Relaxed structures from a DFT study of these cases:
- MoF6 adsorbed on bare Pt(111)
- the reaction MoF6 → MoF5* + F* on bare Pt(111)

They can include metastable forms and reference structures, such as a clean host or a free molecule. Learned potentials proposed many of the starting structures, and made any amorphous part.

A slab (F6MoPt64), relaxed in r2SCAN+rVV10 with the first 32 atoms held:
71
Lattice="11.1024 0 0 -5.5512 9.615 0 0 0 25" pbc="T T F"
Pt 0 1.602 6
Pt 2.776 1.602 6
Pt 5.551 1.602 6
Pt 8.327 1.602 6
Pt -1.388 4.006 6
Pt 1.388 4.006 6
Pt 4.163 4.006 6
Pt 6.939 4.006 6
Pt -2.776 6.41 6
Pt 0 6.41 6
Pt 2.776 6.41 6
Pt 5.551 6.41 6
Pt -4.163 8.814 6
Pt -1.388 8.814 6
Pt 1.388 8.814 6
Pt 4.163 8.814 6
Pt 1.388 0.801 8.266
Pt 4.163 0.801 8.266
Pt 6.939 0.801 8.266
Pt 9.715 0.801 8.266
Pt 0 3.205 8.266
Pt 2.776 3.205 8.266
Pt 5.551 3.205 8.266
Pt 8.327 3.205 8.266
Pt -1.388 5.609 8.266
Pt 1.388 5.609 8.266
Pt 4.163 5.609 8.266
Pt 6.939 5.609 8.266
Pt -2.776 8.012 8.266
Pt 0 8.012 8.266
Pt 2.776 8.012 8.266
Pt 5.551 8.012 8.266
Pt 2.775 0.002 10.507
Pt 5.55 0.001 10.506
Pt 8.326 0.001 10.512
Pt -1.388 2.405 10.508
Pt 1.388 2.403 10.505
Pt 4.161 2.403 10.507
Pt 6.936 2.404 10.507
Pt -2.777 4.808 10.509
Pt -0.001 4.807 10.508
Pt 2.775 4.81 10.511
Pt 5.55 4.807 10.508
Pt -4.163 7.213 10.508
Pt -1.39 7.213 10.507
Pt 1.387 7.211 10.512
Pt 4.162 7.212 10.515
Pt 5.549 9.614 10.51
Pt 0 1.611 12.788
Pt 2.773 1.603 12.79
Pt 5.546 1.607 12.79
Pt 8.322 1.616 12.786
Pt -1.393 4.009 12.792
Pt 1.379 4 12.787
Pt 4.165 4.001 12.789
Pt 6.938 4.008 12.792
Pt -2.778 6.41 12.793
Pt -0.014 6.407 12.786
Pt 2.771 6.399 12.787
Pt 5.563 6.403 12.785
Pt -4.158 8.814 12.788
Pt -1.394 8.815 12.79
Pt 1.373 8.822 12.784
Pt 4.17 8.823 12.787
F 2.825 6.471 15.347
F 4.148 8.754 15.351
F 1.575 8.72 15.596
Mo 2.961 7.916 16.532
F 4.393 7.083 17.314
F 1.776 7.101 17.67
F 3.079 9.343 17.676

A slab (F6MoPt64), relaxed in r2SCAN+rVV10 with the first 32 atoms held:
71
Lattice="11.1024 0 0 -5.5512 9.615 0 0 0 25" pbc="T T F"
Pt 0 1.602 6
Pt 2.776 1.602 6
Pt 5.551 1.602 6
Pt 8.327 1.602 6
Pt -1.388 4.006 6
Pt 1.388 4.006 6
Pt 4.163 4.006 6
Pt 6.939 4.006 6
Pt -2.776 6.41 6
Pt 0 6.41 6
Pt 2.776 6.41 6
Pt 5.551 6.41 6
Pt -4.163 8.814 6
Pt -1.388 8.814 6
Pt 1.388 8.814 6
Pt 4.163 8.814 6
Pt 1.388 0.801 8.266
Pt 4.163 0.801 8.266
Pt 6.939 0.801 8.266
Pt 9.715 0.801 8.266
Pt 0 3.205 8.266
Pt 2.776 3.205 8.266
Pt 5.551 3.205 8.266
Pt 8.327 3.205 8.266
Pt -1.388 5.609 8.266
Pt 1.388 5.609 8.266
Pt 4.163 5.609 8.266
Pt 6.939 5.609 8.266
Pt -2.776 8.012 8.266
Pt 0 8.012 8.266
Pt 2.776 8.012 8.266
Pt 5.551 8.012 8.266
Pt 0.002 -0.001 10.509
Pt 2.775 0 10.513
Pt 5.55 0 10.509
Pt 8.327 0.002 10.505
Pt 1.386 2.405 10.507
Pt 4.164 2.405 10.508
Pt 6.94 2.403 10.506
Pt 9.713 2.403 10.506
Pt -2.776 4.808 10.509
Pt 0 4.806 10.507
Pt 2.775 4.808 10.509
Pt 5.551 4.806 10.507
Pt -4.164 7.212 10.513
Pt -1.388 7.211 10.513
Pt 1.389 7.212 10.508
Pt 4.162 7.212 10.508
Pt -0.004 1.609 12.788
Pt 2.775 1.617 12.786
Pt 5.554 1.609 12.788
Pt 8.326 1.603 12.79
Pt -1.384 4.001 12.788
Pt 1.388 4.007 12.792
Pt 4.162 4.008 12.792
Pt 6.935 4.001 12.788
Pt -2.776 6.398 12.786
Pt 0.011 6.404 12.786
Pt 2.775 6.409 12.792
Pt 5.539 6.403 12.786
Pt -4.175 8.82 12.786
Pt -1.378 8.82 12.786
Pt 1.395 8.814 12.788
Pt 4.157 8.814 12.788
F -2.791 6.52 15.421
F -4.068 8.786 15.404
F -1.461 8.755 15.401
Mo -2.772 8.03 16.518
F -2.751 9.557 17.532
F -4.088 7.297 17.561
F -1.47 7.267 17.559

A slab (F6MoPt64), relaxed in r2SCAN+rVV10 with the first 32 atoms held:
71
Lattice="11.1024 0 0 -5.5512 9.615 0 0 0 25" pbc="T T F"
Pt 0 1.602 6
Pt 2.776 1.602 6
Pt 5.551 1.602 6
Pt 8.327 1.602 6
Pt -1.388 4.006 6
Pt 1.388 4.006 6
Pt 4.163 4.006 6
Pt 6.939 4.006 6
Pt -2.776 6.41 6
Pt 0 6.41 6
Pt 2.776 6.41 6
Pt 5.551 6.41 6
Pt -4.163 8.814 6
Pt -1.388 8.814 6
Pt 1.388 8.814 6
Pt 4.163 8.814 6
Pt 1.388 0.801 8.266
Pt 4.163 0.801 8.266
Pt 6.939 0.801 8.266
Pt 9.715 0.801 8.266
Pt 0 3.205 8.266
Pt 2.776 3.205 8.266
Pt 5.551 3.205 8.266
Pt 8.327 3.205 8.266
Pt -1.388 5.609 8.266
Pt 1.388 5.609 8.266
Pt 4.163 5.609 8.266
Pt 6.939 5.609 8.266
Pt -2.776 8.012 8.266
Pt 0 8.012 8.266
Pt 2.776 8.012 8.266
Pt 5.551 8.012 8.266
Pt 0.002 -0.001 10.506
Pt 5.55 0.001 10.507
Pt 8.328 0.001 10.507
Pt -1.387 2.402 10.507
Pt 1.388 2.404 10.509
Pt 4.163 2.401 10.507
Pt 6.939 2.403 10.509
Pt -2.777 4.808 10.507
Pt 0 4.808 10.512
Pt 2.776 4.807 10.513
Pt 5.553 4.808 10.507
Pt -4.164 7.213 10.506
Pt -1.387 7.211 10.509
Pt 1.388 7.211 10.513
Pt 4.163 7.211 10.509
Pt -2.778 9.614 10.506
Pt -0.004 1.596 12.788
Pt 2.78 1.595 12.788
Pt 5.553 1.603 12.792
Pt 8.326 1.603 12.792
Pt -1.4 4 12.786
Pt 1.388 3.993 12.786
Pt 4.176 3.999 12.785
Pt 6.939 4.005 12.792
Pt -2.783 6.41 12.788
Pt -0.011 6.418 12.785
Pt 2.787 6.417 12.786
Pt 5.558 6.41 12.788
Pt -4.164 8.813 12.791
Pt -1.391 8.82 12.787
Pt 1.388 8.828 12.786
Pt 4.167 8.821 12.788
F 1.386 4.087 15.391
F 0.082 6.341 15.402
F 2.686 6.344 15.402
Mo 1.385 5.586 16.508
F 0.075 4.821 17.537
F 2.698 4.825 17.536
F 1.384 7.096 17.549

A slab (F6MoPt64), relaxed in r2SCAN+rVV10 with the first 32 atoms held:
71
Lattice="11.1024 0 0 -5.5512 9.615 0 0 0 25" pbc="T T F"
Pt 0 1.602 6
Pt 2.776 1.602 6
Pt 5.551 1.602 6
Pt 8.327 1.602 6
Pt -1.388 4.006 6
Pt 1.388 4.006 6
Pt 4.163 4.006 6
Pt 6.939 4.006 6
Pt -2.776 6.41 6
Pt 0 6.41 6
Pt 2.776 6.41 6
Pt 5.551 6.41 6
Pt -4.163 8.814 6
Pt -1.388 8.814 6
Pt 1.388 8.814 6
Pt 4.163 8.814 6
Pt 1.388 0.801 8.266
Pt 4.163 0.801 8.266
Pt 6.939 0.801 8.266
Pt 9.715 0.801 8.266
Pt 0 3.205 8.266
Pt 2.776 3.205 8.266
Pt 5.551 3.205 8.266
Pt 8.327 3.205 8.266
Pt -1.388 5.609 8.266
Pt 1.388 5.609 8.266
Pt 4.163 5.609 8.266
Pt 6.939 5.609 8.266
Pt -2.776 8.012 8.266
Pt 0 8.012 8.266
Pt 2.776 8.012 8.266
Pt 5.551 8.012 8.266
Pt 2.774 0 10.508
Pt 5.551 0.001 10.508
Pt 8.327 0 10.506
Pt -1.39 2.406 10.508
Pt 1.387 2.403 10.507
Pt 4.162 2.405 10.509
Pt 6.937 2.404 10.508
Pt -2.776 4.808 10.514
Pt -0.001 4.809 10.512
Pt 2.776 4.81 10.507
Pt 5.549 4.809 10.508
Pt -4.161 7.209 10.512
Pt -1.388 7.211 10.515
Pt 1.385 7.212 10.509
Pt 4.163 7.213 10.506
Pt 5.548 9.614 10.504
Pt -0.001 1.6 12.785
Pt 2.773 1.605 12.791
Pt 5.547 1.605 12.791
Pt 8.319 1.6 12.786
Pt -1.392 3.998 12.786
Pt 1.396 4.002 12.785
Pt 4.16 4.007 12.792
Pt 6.924 4.003 12.786
Pt -2.788 6.418 12.791
Pt 0.005 6.418 12.789
Pt 2.779 6.412 12.785
Pt 5.542 6.411 12.79
Pt -4.172 8.822 12.786
Pt -1.391 8.828 12.788
Pt 1.388 8.821 12.787
Pt 4.159 8.816 12.789
F -1.372 4.065 15.417
F -0.039 6.304 15.429
F -2.641 6.336 15.461
Mo -1.339 5.555 16.541
F -0.024 4.764 17.544
F -2.649 4.805 17.582
F -1.3 7.045 17.607

A slab (F6MoPt64), relaxed in r2SCAN+rVV10 with the first 32 atoms held:
71
Lattice="11.1024 0 0 -5.5512 9.615 0 0 0 25" pbc="T T F"
Pt 0 1.602 6
Pt 2.776 1.602 6
Pt 5.551 1.602 6
Pt 8.327 1.602 6
Pt -1.388 4.006 6
Pt 1.388 4.006 6
Pt 4.163 4.006 6
Pt 6.939 4.006 6
Pt -2.776 6.41 6
Pt 0 6.41 6
Pt 2.776 6.41 6
Pt 5.551 6.41 6
Pt -4.163 8.814 6
Pt -1.388 8.814 6
Pt 1.388 8.814 6
Pt 4.163 8.814 6
Pt 1.388 0.801 8.266
Pt 4.163 0.801 8.266
Pt 6.939 0.801 8.266
Pt 9.715 0.801 8.266
Pt 0 3.205 8.266
Pt 2.776 3.205 8.266
Pt 5.551 3.205 8.266
Pt 8.327 3.205 8.266
Pt -1.388 5.609 8.266
Pt 1.388 5.609 8.266
Pt 4.163 5.609 8.266
Pt 6.939 5.609 8.266
Pt -2.776 8.012 8.266
Pt 0 8.012 8.266
Pt 2.776 8.012 8.266
Pt 5.551 8.012 8.266
Pt 2.769 0.003 10.51
Pt 5.545 0.004 10.506
Pt 8.322 0.003 10.506
Pt 11.096 0.003 10.507
Pt 1.381 2.407 10.508
Pt 4.158 2.408 10.51
Pt 6.935 2.407 10.507
Pt 9.71 2.406 10.506
Pt -0.006 4.813 10.512
Pt 2.77 4.811 10.509
Pt 5.545 4.811 10.51
Pt 8.32 4.811 10.507
Pt -1.392 7.213 10.508
Pt 1.379 7.213 10.513
Pt 4.157 7.215 10.509
Pt 6.933 7.215 10.512
Pt -0.014 1.609 12.79
Pt 2.761 1.615 12.79
Pt 5.539 1.615 12.787
Pt 8.313 1.611 12.789
Pt -1.401 4.007 12.781
Pt 1.371 4.017 12.785
Pt 4.149 4.015 12.79
Pt 6.923 4.012 12.789
Pt -2.796 6.419 12.783
Pt -0.023 6.422 12.821
Pt 2.756 6.419 12.787
Pt 5.533 6.417 12.792
Pt -4.184 8.826 12.792
Pt -1.405 8.828 12.781
Pt 1.379 8.824 12.779
Pt 4.149 8.822 12.79
F -1.991 6.171 15.397
F -0.787 8.213 15.426
F 0.223 4.863 15.52
F 1.428 6.905 15.54
Mo -0.304 6.546 16.109
F -0.969 5.562 17.513
F 0.226 7.571 17.539

A slab (F6MoPt64), relaxed in r2SCAN+rVV10 with the first 32 atoms held:
71
Lattice="11.1024 0 0 -5.5512 9.615 0 0 0 25" pbc="T T F"
Pt 0 1.602 6
Pt 2.776 1.602 6
Pt 5.551 1.602 6
Pt 8.327 1.602 6
Pt -1.388 4.006 6
Pt 1.388 4.006 6
Pt 4.163 4.006 6
Pt 6.939 4.006 6
Pt -2.776 6.41 6
Pt 0 6.41 6
Pt 2.776 6.41 6
Pt 5.551 6.41 6
Pt -4.163 8.814 6
Pt -1.388 8.814 6
Pt 1.388 8.814 6
Pt 4.163 8.814 6
Pt 1.388 0.801 8.266
Pt 4.163 0.801 8.266
Pt 6.939 0.801 8.266
Pt 9.715 0.801 8.266
Pt 0 3.205 8.266
Pt 2.776 3.205 8.266
Pt 5.551 3.205 8.266
Pt 8.327 3.205 8.266
Pt -1.388 5.609 8.266
Pt 1.388 5.609 8.266
Pt 4.163 5.609 8.266
Pt 6.939 5.609 8.266
Pt -2.776 8.012 8.266
Pt 0 8.012 8.266
Pt 2.776 8.012 8.266
Pt 5.551 8.012 8.266
Pt 2.777 0.001 10.499
Pt 5.553 0.009 10.496
Pt 8.329 0.002 10.527
Pt 1.39 2.405 10.498
Pt 4.163 2.404 10.504
Pt 6.935 2.425 10.534
Pt 9.712 2.404 10.506
Pt -0.007 4.808 10.499
Pt 2.785 4.807 10.495
Pt 5.569 4.793 10.537
Pt 8.303 4.795 10.54
Pt -1.392 7.206 10.501
Pt 1.386 7.211 10.501
Pt 4.166 7.216 10.531
Pt 6.938 7.21 10.508
Pt 5.538 9.608 10.534
Pt 0.018 1.625 12.774
Pt 2.776 1.604 12.788
Pt 5.537 1.591 12.785
Pt 8.315 1.615 12.778
Pt -1.373 4.016 12.783
Pt 1.384 4.007 12.788
Pt 4.145 4.003 12.783
Pt -2.762 6.418 12.784
Pt -0.001 6.41 12.787
Pt 2.757 6.39 12.773
Pt 5.55 6.398 12.778
Pt -4.137 8.82 12.777
Pt -1.39 8.812 12.789
Pt 1.359 8.812 12.773
Pt 4.168 8.819 12.841
Pt 6.94 4.008 13.021
F 4.118 8.841 14.783
F 7.954 2.452 15.488
Mo 6.923 4.003 15.473
F -2.653 5.058 15.545
F 5.879 5.534 15.546
F 5.379 2.977 15.553
F 6.984 3.959 17.332
